Relaxed point defects in Hg5In2S8 (I-4m2)

Each is one defect in a periodic cell, named by the atoms that it adds and removes. Nearby atoms may have rearranged, and its site needn't be the most stable one. Unless it was free, the lattice is the bulk crystal's, which may come from another functional.

Hg in place of one S atom (Hg21In8S31, charge +2), loosely relaxed in r2SCAN+rVV10:
60
Lattice="8.1584 8.1584 0 -8.1584 8.1584 0 0 8.1584 11.4062" pbc="T T T"
Hg -3.989 4.161 0.024
Hg -3.99 12.175 0.013
In 0.038 4.123 0.053
In 0.04 12.199 0.057
Hg -7.01 8.184 0.366
S -2.077 8.161 1.013
S 6.352 8.163 1.127
S 1.987 8.16 1.193
S -1.957 4.062 1.515
S 2.076 4.058 1.488
S -1.961 12.258 1.511
S 2.076 12.269 1.496
Hg -2.186 6.392 2.728
Hg -2.184 9.93 2.73
Hg 5.826 9.943 2.791
Hg -2.325 14.535 2.787
Hg 2.261 6.353 2.882
Hg 2.261 9.972 2.877
Hg -5.957 10.564 3.421
Hg 2.201 13.907 3.45
S 0.001 6.093 4.177
S -0.001 10.227 4.178
S -0.096 14.264 4.261
S -0.093 18.37 4.254
S 4.116 10.329 4.518
S -4.037 14.154 4.515
S -3.851 10.297 4.56
S 4.317 14.175 4.566
Hg 0.045 8.16 5.672
In -0.117 12.192 5.715
In 8.055 12.281 5.71
In -4.02 16.32 5.738
Hg 0.045 16.321 5.821
In 4.14 16.316 5.798
S -6.024 12.196 6.781
S 2.124 12.283 6.78
S 5.937 12.214 6.942
S -2.235 12.267 6.944
S -1.98 8.159 7.222
S 2.099 8.157 7.169
S -2.046 16.32 7.24
S 2.129 16.318 7.228
Hg 1.943 10.438 8.448
Hg -6.229 14.031 8.454
Hg 1.8 14.014 8.535
Hg 1.809 18.62 8.534
Hg -1.956 10.388 8.571
Hg -1.76 14.062 8.609
Hg 6.222 14.085 8.575
Hg -1.749 18.577 8.606
S -4.073 14.304 9.873
S 4.058 14.275 9.942
S -4.064 18.34 9.869
S 4.055 18.37 9.956
S 0.053 10.18 10.132
S 0.056 22.466 10.143
S 0.059 14.438 10.259
S 0.065 18.203 10.26
In -4.309 16.324 11.343
In 4.116 16.318 11.338

Hg in place of one S atom (Hg21In8S31, charge -2), relaxed in r2SCAN+rVV10:
60
Lattice="8.1584 8.1584 0 -8.1584 8.1584 0 0 8.1584 11.4062" pbc="T T T"
In -0.058 4.181 0.031
In -0.061 12.125 0.025
In -4.049 8.16 0.479
S 1.72 8.157 1.119
S -1.628 8.153 1.298
S 1.949 4.288 1.438
S 5.87 8.161 1.409
S 1.94 12.025 1.439
Hg 0.489 16.354 1.351
S -2.058 4.125 1.494
S -2.064 12.187 1.487
Hg -5.457 9.885 2.156
Hg 2.674 14.604 2.17
Hg 2.3 6.45 2.848
Hg 2.292 9.876 2.847
Hg -2.188 6.415 3.009
Hg -2.158 9.922 3.007
Hg 6.088 10.165 3.047
Hg -2.063 14.317 3.033
S 0.232 14.177 4.121
S 0.229 18.469 4.128
S 0.095 6.109 4.298
S 0.091 10.213 4.31
S -4.107 10.298 4.506
S 4.043 10.307 4.538
S 4.071 14.141 4.532
S -4.107 14.154 4.529
Hg 0.124 16.322 5.475
In -4.095 8.144 5.661
In -8.077 12.22 5.709
In 0.067 12.272 5.707
In -4.062 16.307 5.733
Hg 0.008 8.151 5.822
S -2.146 12.225 6.823
S 6.034 12.28 6.834
S 2.205 12.226 6.951
S -5.94 12.254 6.959
S -1.961 16.32 7.04
S -2.096 8.173 7.218
S 2.066 16.315 7.172
S 2.118 8.155 7.251
Hg -1.834 10.445 8.539
Hg -1.979 14.108 8.483
Hg 6.331 14.075 8.547
Hg -1.972 18.552 8.474
Hg 1.803 14.097 8.562
Hg 1.816 18.537 8.565
Hg 1.969 10.411 8.663
Hg -6.207 14.063 8.67
S 4.075 14.315 9.887
S 4.081 18.327 9.895
S -4.028 14.412 10.012
S -4.016 18.23 9.993
S -0.089 14.433 10.131
S -0.086 18.195 10.123
S -0.009 10.146 10.235
S -0.005 22.491 10.254
Hg 4.005 12.206 11.368
In 3.893 16.318 11.365
Hg 4.008 20.433 11.393

Hg in place of one In atom (Hg21In7S32, charge -1), relaxed in r2SCAN+rVV10:
60
Lattice="8.1584 8.1584 0 -8.1584 8.1584 0 0 8.1584 11.4062" pbc="T T T"
In 0.004 4.073 0.028
Hg -4.079 12.245 0.067
Hg 4.068 12.241 0.061
S 6.25 8.141 1.166
S -6.221 8.152 1.178
S -1.908 8.162 1.164
S 1.937 8.169 1.18
S -1.986 4.073 1.507
S 1.988 4.081 1.517
S -2.039 12.233 1.515
S 2.04 12.238 1.516
Hg -2.256 6.355 2.845
Hg 5.901 9.946 2.842
Hg -2.271 10.024 2.819
Hg 2.266 10.041 2.839
Hg -2.263 14.436 2.828
Hg 2.262 14.439 2.834
Hg 2.247 6.366 2.866
Hg -5.914 9.959 2.865
S 0 6.103 4.219
S 0.003 10.214 4.197
S 0.004 14.264 4.204
S -0.001 18.37 4.22
S -4.085 10.311 4.524
S 4.104 10.316 4.528
S -4.088 14.161 4.527
S 4.098 14.157 4.526
In 0.008 4.078 5.672
Hg -0.002 8.179 5.739
In 0.012 12.236 5.653
In -4.072 16.318 5.731
Hg -0.006 16.302 5.75
In 4.083 16.313 5.728
S -5.973 12.234 6.872
S -2.147 12.235 6.865
S 2.178 12.233 6.856
S 6.004 12.238 6.892
S -2.076 8.162 7.198
S 2.082 8.157 7.194
S -2.078 16.314 7.207
S 2.082 16.315 7.198
Hg 1.838 10.415 8.544
Hg 1.832 14.055 8.539
Hg -1.852 10.419 8.565
Hg -6.395 14.024 8.563
Hg 6.372 14.041 8.591
Hg -1.853 14.053 8.563
Hg -1.782 18.606 8.596
Hg 1.765 18.609 8.568
S -4.087 14.288 9.904
S 4.078 14.289 9.906
S -4.077 18.349 9.91
S 4.074 18.346 9.908
S 0.004 10.083 10.209
S 0.004 14.38 10.21
S 0.007 18.105 10.209
S 0.008 22.68 10.208
Hg -0.006 20.394 11.305
In -4.07 16.317 11.353
In 4.087 16.317 11.356

In in place of one S atom (Hg20In9S31, charge +1), relaxed in r2SCAN+rVV10:
60
Lattice="8.1584 8.1584 0 -8.1584 8.1584 0 0 8.1584 11.4062" pbc="T T T"
In 4.216 8.163 0.027
In 0.074 4.101 0.146
Hg -4.126 12.183 0.147
In 0.068 12.221 0.142
Hg 4.039 12.309 0.143
In -7.123 8.169 0.204
S -2.175 8.166 1.037
S 2.056 8.158 1.23
S 6.43 8.168 1.246
S -1.977 4.067 1.525
S -1.979 12.263 1.525
S 2.022 3.845 1.66
S 2.022 12.467 1.654
Hg -2.372 6.395 2.783
Hg -6.116 9.516 2.844
Hg -2.376 9.94 2.786
Hg 2.248 6.291 2.895
Hg 2.25 10.021 2.896
Hg 5.988 10.031 2.95
Hg -2.173 14.464 2.941
Hg 2.048 14.91 2.87
S -0.052 6.113 4.12
S -0.053 10.211 4.119
S -4.194 10.275 4.441
S -0.032 14.265 4.359
S -0.022 18.378 4.351
S 4.101 10.319 4.543
S -4.054 14.16 4.54
S 3.989 14.193 4.456
Hg 0.072 8.163 5.621
In 0.029 4.158 5.666
In -4.071 8.161 5.708
In 0.025 12.164 5.666
In -4.013 16.317 5.758
Hg -0.005 16.329 5.898
S -5.934 12.207 6.811
S 2.222 12.276 6.808
S -2.104 12.215 6.916
S 6.058 12.262 6.915
S -2.011 8.162 7.143
S 2.076 8.16 7.181
S -2.084 16.319 7.335
S 2.141 16.319 7.273
Hg -2.013 10.335 8.548
Hg 2.033 10.444 8.468
Hg -6.133 14.035 8.475
Hg 1.864 14.023 8.542
Hg 6.145 14.144 8.542
Hg 1.865 18.615 8.542
Hg -1.661 13.99 8.601
Hg -1.664 18.644 8.604
S -3.964 14.18 9.832
S -3.965 18.465 9.836
S 4.1 14.279 10.038
S 4.098 18.365 10.04
S 0.086 10.16 10.149
S 0.083 22.486 10.154
S 0.119 14.384 10.295
S 0.12 18.254 10.295
In -4.31 16.321 11.11

In in place of one S atom (Hg20In9S31, charge +3), loosely relaxed in r2SCAN+rVV10:
60
Lattice="8.1584 8.1584 0 -8.1584 8.1584 0 0 8.1584 11.4062" pbc="T T T"
In 0.099 4.196 0.12
In 0.062 12.294 0.093
Hg -3.928 4.162 0.185
Hg -4.139 12.248 0.246
In -7.884 8.297 0.331
S 1.926 8.073 1.189
S -1.627 8.26 1.185
S 6.118 8.313 1.419
S -1.955 12.303 1.524
S 2.07 12.284 1.543
S -1.899 4.108 1.589
S 1.992 3.882 1.651
Hg -6.093 9.115 2.235
Hg -2.306 6.487 2.733
Hg 2.309 9.885 2.81
Hg 2.278 6.235 2.88
Hg -2.288 10.08 2.924
Hg -2.221 14.431 2.948
Hg 6.085 10.28 3.317
Hg 2.137 13.94 3.483
S -4.49 9.984 4.019
S -0.003 6.072 4.147
S -0.017 10.286 4.14
S 0.221 18.353 4.255
S -0.079 14.34 4.438
S 3.976 10.347 4.578
S 4.302 14.101 4.565
S -4.064 14.164 4.577
Hg 0.093 8.16 5.5
In 4.022 16.33 5.649
In -8.029 12.273 5.66
In -0.076 12.182 5.753
In -4.002 16.331 5.767
Hg -0.023 16.515 5.987
S 6.095 12.259 6.836
S -2.266 12.192 6.873
S -5.889 12.259 6.905
S 2.138 12.282 6.859
S -2.036 8.25 7.028
S 2.052 8.161 7.141
S 2.158 16.326 7.28
S -2.105 16.344 7.378
Hg 2.029 10.346 8.417
Hg 6.039 14.239 8.358
Hg -2.071 10.308 8.546
Hg -1.716 13.895 8.541
Hg -6.258 14.128 8.479
Hg 1.877 14.048 8.588
Hg 1.892 18.614 8.572
Hg -1.658 18.756 8.579
S -4.061 14.273 9.935
S -4.012 18.471 9.919
S 4.112 14.259 10.002
S 0.036 10.246 10.095
S 4.068 18.409 10.053
S 0.01 14.444 10.219
S -0.011 22.606 10.166
S 0.072 18.305 10.281
In -3.348 16.366 10.901
In 4.059 16.32 11.371

In in place of one S atom (Hg20In9S31, charge +5), loosely relaxed in r2SCAN+rVV10:
60
Lattice="8.1584 8.1584 0 -8.1584 8.1584 0 0 8.1584 11.4062" pbc="T T T"
In 0.04 4.108 0.096
In 0.048 12.207 0.109
Hg -4.06 12.346 0.139
Hg 4.086 12.161 0.151
S -1.561 8.169 1.099
S 1.784 8.15 1.187
S 6 8.191 1.405
S 2.033 4.048 1.54
S -1.966 4.122 1.498
S -1.966 12.211 1.5
S 2.033 12.27 1.565
Hg -2.228 6.476 2.756
Hg -2.216 9.872 2.765
Hg 2.27 6.428 2.901
Hg 2.278 9.874 2.887
Hg -2.18 14.2 3.028
Hg 5.982 10.366 3.103
Hg -5.917 10.617 3.475
Hg 2.242 13.863 3.516
S 0.008 6.05 4.162
S 0.014 10.254 4.165
S -0.019 14.318 4.374
S -0.002 18.302 4.384
S -4.114 14.14 4.549
S -3.808 10.301 4.581
S 4.017 10.322 4.568
S 4.37 14.166 4.584
Hg -0.04 8.149 5.542
In -0.03 4.14 5.732
In -0.051 12.166 5.727
In -3.952 16.303 5.729
In 4.114 16.315 5.799
Hg 0.012 16.298 6.062
S 5.93 12.146 6.839
S -5.964 12.174 6.813
S -2.246 12.312 6.836
S 2.176 12.324 6.806
S 2.064 8.163 7.05
S -1.964 8.157 7.211
S 2.174 16.321 7.308
S -2.11 16.313 7.386
Hg 2.286 10.336 8.257
Hg -5.917 14.158 8.28
Hg -2.116 10.413 8.395
Hg 6.034 14.053 8.387
Hg -1.683 13.915 8.585
Hg 1.805 14.005 8.564
Hg 1.831 18.64 8.563
Hg -1.664 18.706 8.594
S 0.104 10.242 9.955
S -4.03 14.21 9.976
S 4.065 14.302 9.963
S 4.075 18.349 9.977
S -4.018 18.437 9.975
S 0.085 22.392 9.966
S 0.047 14.401 10.267
S 0.072 18.237 10.27
In -3.345 16.321 10.876
In 7.603 16.323 11.014
In 3.891 16.322 11.376

In in place of one S atom (Hg20In9S31, charge -1), relaxed in r2SCAN+rVV10:
60
Lattice="8.1584 8.1584 0 -8.1584 8.1584 0 0 8.1584 11.4062" pbc="T T T"
In 4.012 8.156 0.012
In 0.045 4.123 0.098
Hg -4.121 12.186 0.076
In 0.047 12.203 0.103
Hg 4.037 12.287 0.072
In -4.369 8.126 0.222
In -7.466 8.19 0.188
S -1.887 8.156 1.11
S 1.817 8.157 1.185
S 6.194 8.16 1.222
S -1.992 4.095 1.501
S -1.992 12.229 1.505
S 2.008 3.857 1.606
S 2.014 12.457 1.607
Hg 2.241 6.301 2.818
Hg -2.266 6.44 2.846
Hg -2.278 9.882 2.834
Hg 2.236 10.009 2.821
Hg -5.884 9.533 2.897
Hg 6.009 10.067 2.927
Hg -2.128 14.417 2.941
Hg 2.332 14.959 2.851
S 0.019 6.1 4.2
S 0.011 10.215 4.194
S 0.093 14.261 4.211
S 0.053 18.377 4.235
S 4.064 10.307 4.49
S -4.086 14.169 4.487
S -3.986 10.345 4.562
S 4.183 14.124 4.567
In 0.017 12.231 5.65
In 0.005 4.092 5.666
In -4.021 8.155 5.706
Hg 0.056 8.16 5.697
In -4.044 16.316 5.716
Hg -0.028 16.306 5.757
S 5.988 12.119 6.829
S -5.971 12.192 6.832
S 2.193 12.281 6.829
S -2.164 12.361 6.802
S -2.018 8.158 7.211
S 2.105 8.158 7.201
S -2.072 16.318 7.236
S 2.116 16.316 7.187
Hg -2.086 10.465 8.412
Hg 6.088 14.018 8.434
Hg 2.079 10.448 8.526
Hg -6.09 14.027 8.524
Hg 1.821 14.058 8.536
Hg 1.82 18.571 8.539
Hg -1.783 14.034 8.624
Hg -1.801 18.591 8.644
S -4.006 14.306 9.945
S -0.047 10.307 9.979
S 4.043 14.272 9.98
S -4.018 18.302 9.974
S 4.044 18.355 9.978
S -0.037 22.353 10.002
S 0.06 14.428 10.267
S 0.059 18.216 10.274

In in place of one S atom (Hg20In9S31, charge -3), relaxed in r2SCAN+rVV10:
60
Lattice="8.1584 8.1584 0 -8.1584 8.1584 0 0 8.1584 11.4062" pbc="T T T"
Hg 3.976 4.019 0.011
In -0.058 4.26 0.051
In -0.057 12.056 0.051
In -4.323 8.149 0.535
In -7.423 8.164 0.505
S 1.789 8.161 1.088
S -1.836 8.162 1.271
S 6.11 8.164 1.281
S -2.067 4.136 1.495
S 1.928 4.228 1.479
S 1.935 12.088 1.472
S -2.064 12.185 1.497
Hg -5.665 9.758 2.486
Hg 2.49 14.712 2.484
Hg 2.282 6.416 2.812
Hg 2.278 9.907 2.817
Hg -2.246 6.41 3.004
Hg -2.269 9.907 2.999
Hg 6.095 10.12 2.969
Hg -2.056 14.366 2.964
S 0.226 14.237 4.116
S 0.222 18.4 4.118
S 0.073 10.21 4.25
S 0.079 6.111 4.254
S 4.077 10.293 4.486
S -4.078 14.179 4.479
S -3.987 10.364 4.698
S 4.168 14.117 4.683
In -8.105 12.205 5.649
In 0.058 12.272 5.647
Hg 0.05 16.319 5.599
In -4.052 8.158 5.723
In -4.051 16.313 5.711
Hg 0.014 8.165 5.767
S 6.005 12.155 6.772
S -2.149 12.321 6.77
S -5.97 12.217 6.912
S 2.191 12.255 6.912
S -2.011 16.316 7.106
S 2.117 8.157 7.22
S 2.079 16.315 7.199
S -2.038 8.154 7.264
Hg -1.972 10.482 8.433
Hg 6.19 13.984 8.443
Hg -1.951 14.079 8.55
Hg 2.031 10.416 8.617
Hg -6.129 14.056 8.617
Hg 1.795 14.081 8.566
Hg -1.97 18.549 8.553
Hg 1.782 18.549 8.562
S 4.065 14.289 9.923
S 4.06 18.347 9.916
S -4.045 14.424 10.03
S -4.052 18.21 10.045
S -0.069 10.324 10.094
S -0.065 22.313 10.1
S -0.056 14.51 10.166
S -0.065 18.125 10.164
In 3.997 16.322 11.372
Hg 3.981 20.462 11.404

In in place of one S atom (Hg20In9S31, charge +2, atomic moments summing to 0.6 μB), loosely relaxed in r2SCAN+rVV10:
60
Lattice="8.1584 8.1584 0 -8.1584 8.1584 0 0 8.1584 11.4062" pbc="T T T"
In 4.11 8.173 0.003
In 0.023 4.058 0.107
Hg 4.043 4.132 0.095
In 0.011 12.227 0.089
Hg 4.068 12.24 0.099
In -3.863 8.238 0.19
In 0.167 16.276 0.463
S 1.908 8.16 1.147
S -1.625 8.176 1.247
S -1.994 4.06 1.533
S -2.002 12.25 1.518
S 2.01 3.878 1.575
S 6.051 8.171 1.559
S 1.998 12.402 1.558
Hg -5.874 9.519 2.268
Hg 2.115 14.868 2.398
Hg 2.288 9.926 2.85
Hg -2.236 6.372 2.883
Hg 2.273 6.402 2.857
Hg -2.205 9.968 2.928
Hg -2.111 14.203 3.211
Hg 6.088 10.285 3.269
S 0.035 6.057 4.187
S -4.296 10.222 4.234
S 0.055 10.265 4.21
S 3.858 14.256 4.229
S 0.253 18.354 4.192
S 0.169 14.286 4.258
S 4.001 10.34 4.584
S -4.167 14.129 4.58
Hg 0.03 8.15 5.629
In 3.964 16.32 5.597
In -7.96 12.227 5.679
In 0.168 12.244 5.718
In -4.06 16.312 5.753
Hg 0.016 16.358 5.786
S 6.146 12.212 6.825
S -5.834 12.224 6.943
S -2.033 12.27 6.876
S 2.311 12.26 6.947
S -2.117 8.163 7.033
S 2.047 8.158 7.191
S -2.061 16.316 7.227
S 2.11 16.318 7.256
Hg -2.03 10.336 8.433
Hg 6.116 14.128 8.402
Hg 2.064 10.365 8.545
Hg -6.071 14.111 8.553
Hg -1.825 14.062 8.619
Hg 1.811 14.056 8.586
Hg -1.806 18.594 8.575
Hg 1.819 18.587 8.579
S 4.115 14.315 9.972
S -3.999 18.348 10.008
S 4.11 18.355 9.984
S -4.021 14.378 10.074
S 0.006 22.526 10.129
S 0.017 10.063 10.159
S 0.031 14.352 10.287
S 0.027 18.258 10.261

In in place of one Hg atom (Hg19In9S32, charge +1), loosely relaxed in r2SCAN+rVV10:
60
Lattice="8.1584 8.1584 0 -8.1584 8.1584 0 0 8.1584 11.4062" pbc="T T T"
In -0.021 4.119 0.017
In 0.005 12.221 0.027
Hg 4.087 12.248 0.032
S -1.88 8.168 1.134
S 6.293 8.171 1.144
S -6.233 8.172 1.168
S 1.985 8.086 1.281
S -1.997 4.086 1.515
S 2.028 4.097 1.508
S -2 12.217 1.51
S 2.012 12.225 1.501
In 2.093 6.193 2.848
Hg -2.326 6.369 2.79
Hg -2.292 9.929 2.842
Hg 5.891 9.945 2.839
Hg -2.201 14.488 2.803
Hg -5.888 9.877 2.934
Hg 2.235 10.017 2.909
Hg 2.23 14.498 2.86
S 0.016 6.133 4.208
S -0.021 10.226 4.189
S -0.014 14.273 4.214
S 0.005 18.388 4.188
S -4.157 14.229 4.394
S -4.06 10.336 4.54
S 4.106 10.351 4.52
S 4.089 14.167 4.511
In 4.062 8.197 5.732
In -8.117 12.22 5.679
In -0.002 12.243 5.669
Hg -0.007 16.344 5.737
Hg 0.008 8.253 5.781
In 4.093 16.319 5.751
S 2.184 12.238 6.84
S -5.947 12.239 6.861
S -2.164 12.232 6.873
S 6.026 12.245 6.854
S -2.061 8.144 7.221
S 2.08 8.151 7.221
S -2.088 16.305 7.187
S 2.073 16.316 7.198
Hg 1.81 10.449 8.544
Hg 1.792 14.033 8.525
Hg 1.818 18.583 8.544
Hg -1.852 10.424 8.582
Hg -6.345 14.018 8.566
Hg -1.847 14.039 8.565
Hg 6.344 14.021 8.578
Hg -1.847 18.578 8.552
S -4.084 14.299 9.913
S 4.067 14.305 9.887
S 4.063 18.331 9.934
S -4.091 18.357 9.907
S 0.008 10.112 10.232
S 0.002 14.429 10.21
S -0.001 18.228 10.208
S 0.007 22.552 10.237
In -4.069 16.329 11.357
In 4.123 16.301 11.368
Hg -4.019 20.425 11.397

One Hg vacancy (Hg39In16S64, charge -2), relaxed in r2SCAN+rVV10:
119
Lattice="8.1584 8.1584 -11.4062 8.1584 -8.1584 -11.4062 -8.1584 8.1584 -11.4062" pbc="T T T"
Hg 6.105 6.336 -31.207
Hg 6.108 9.975 -31.206
S 8.157 6.289 -29.739
In 8.159 4.129 -28.575
In 4.112 8.154 -28.488
S 6.008 4.078 -27.332
S 10.313 4.075 -27.335
S 6.263 8.158 -27.306
Hg 9.971 6.116 -25.852
Hg 6.334 6.119 -25.843
Hg 6.365 2.305 -25.663
Hg 9.943 2.302 -25.671
S 4.09 2.004 -24.302
S 12.224 2.002 -24.301
S 4.102 6.146 -24.322
S 4.105 10.169 -24.322
S 8.16 6.223 -24.081
S 8.161 1.885 -23.972
In 8.161 4.098 -22.852
In 4.08 8.158 -22.862
In 4.069 -0.001 -22.809
In 12.251 -0.001 -22.805
In 0.002 4.075 -22.773
Hg 4.068 4.085 -22.817
In 0.002 12.233 -22.775
Hg 4.069 12.233 -22.819
S 6.28 -0.003 -21.677
S 10.042 0 -21.672
S 1.955 0.001 -21.56
S 14.37 -0.003 -21.564
S 1.932 8.158 -21.631
S 6.245 8.157 -21.648
S 2.011 4.05 -21.302
S 6.161 4.075 -21.344
S 10.157 4.077 -21.339
S 2.011 12.267 -21.304
Hg 5.856 -1.797 -20.002
Hg 10.455 -1.796 -19.993
Hg 5.855 1.795 -20.004
Hg 10.453 1.798 -19.994
Hg 2.231 6.31 -19.971
Hg 5.884 6.322 -19.993
Hg 2.228 10.01 -19.972
Hg 5.881 9.995 -19.996
Hg 2.051 -1.816 -19.794
Hg 2.049 1.819 -19.793
S 8.159 -2.069 -18.636
S 8.157 2.067 -18.636
S -0.001 6.089 -18.593
S 8.158 6.089 -18.61
S -0.004 10.225 -18.594
S 4.102 -2.164 -18.311
S 12.221 -2.165 -18.311
S -0.001 1.862 -18.329
S 4.102 2.157 -18.311
S 12.221 2.154 -18.312
S 4.081 5.995 -18.295
S 4.078 10.316 -18.297
In 0.002 4.026 -17.17
In 8.161 4.063 -17.155
In 4.056 -0.003 -17.081
Hg 8.158 0 -17.14
In -4.065 8.156 -17.082
Hg -0.006 8.158 -17.088
In 4.066 8.156 -17.082
Hg 8.153 8.159 -17.117
S 6.01 -4.078 -15.921
S 10.315 -4.08 -15.925
S 1.903 -0.001 -15.904
S -2.149 4.082 -15.927
S 2.156 4.081 -15.93
S 6.01 4.079 -15.922
S 10.316 4.076 -15.926
S 6.098 -0.001 -15.626
S 10.223 -0.003 -15.631
S -2.071 8.16 -15.59
S 2.068 8.157 -15.595
S 6.089 8.159 -15.614
Hg -1.823 2.042 -14.439
Hg 1.814 2.041 -14.446
Hg 6.31 -2.232 -14.251
Hg 9.996 -2.233 -14.26
Hg 6.311 2.233 -14.252
Hg 10 2.231 -14.259
Hg -1.796 5.858 -14.26
Hg 1.781 5.856 -14.269
Hg 9.979 5.895 -14.252
Hg 6.326 -5.895 -14.239
Hg 9.98 -5.896 -14.248
Hg 6.323 5.898 -14.242
S 4.052 -2.013 -12.916
S 4.054 2.01 -12.917
S -4.072 6.154 -12.897
S 4.063 6.155 -12.897
S 0.002 1.926 -12.676
S 8.16 -6.253 -12.573
S 8.16 -1.928 -12.583
S 8.162 1.919 -12.585
S 8.158 6.244 -12.574
S 0 6.266 -12.568
In 4.085 -0.001 -11.457
Hg 4.082 -4.077 -11.411
In 0.002 4.053 -11.449
Hg 4.081 4.077 -11.414
S 1.922 0.001 -10.239
S 6.235 -0.003 -10.228
S 6.148 -4.112 -9.9
S -1.997 4.081 -9.939
S 1.998 4.083 -9.935
S 6.147 4.106 -9.903
Hg 5.919 -1.852 -8.574
Hg 2.266 -1.833 -8.578
Hg 2.264 1.838 -8.581
Hg 5.916 1.848 -8.575
S -0.004 2.069 -7.206
S 4.082 -2.163 -6.89
S 4.08 2.157 -6.891
In 0.002 4.094 -5.749
S 2.068 -0.001 -4.212
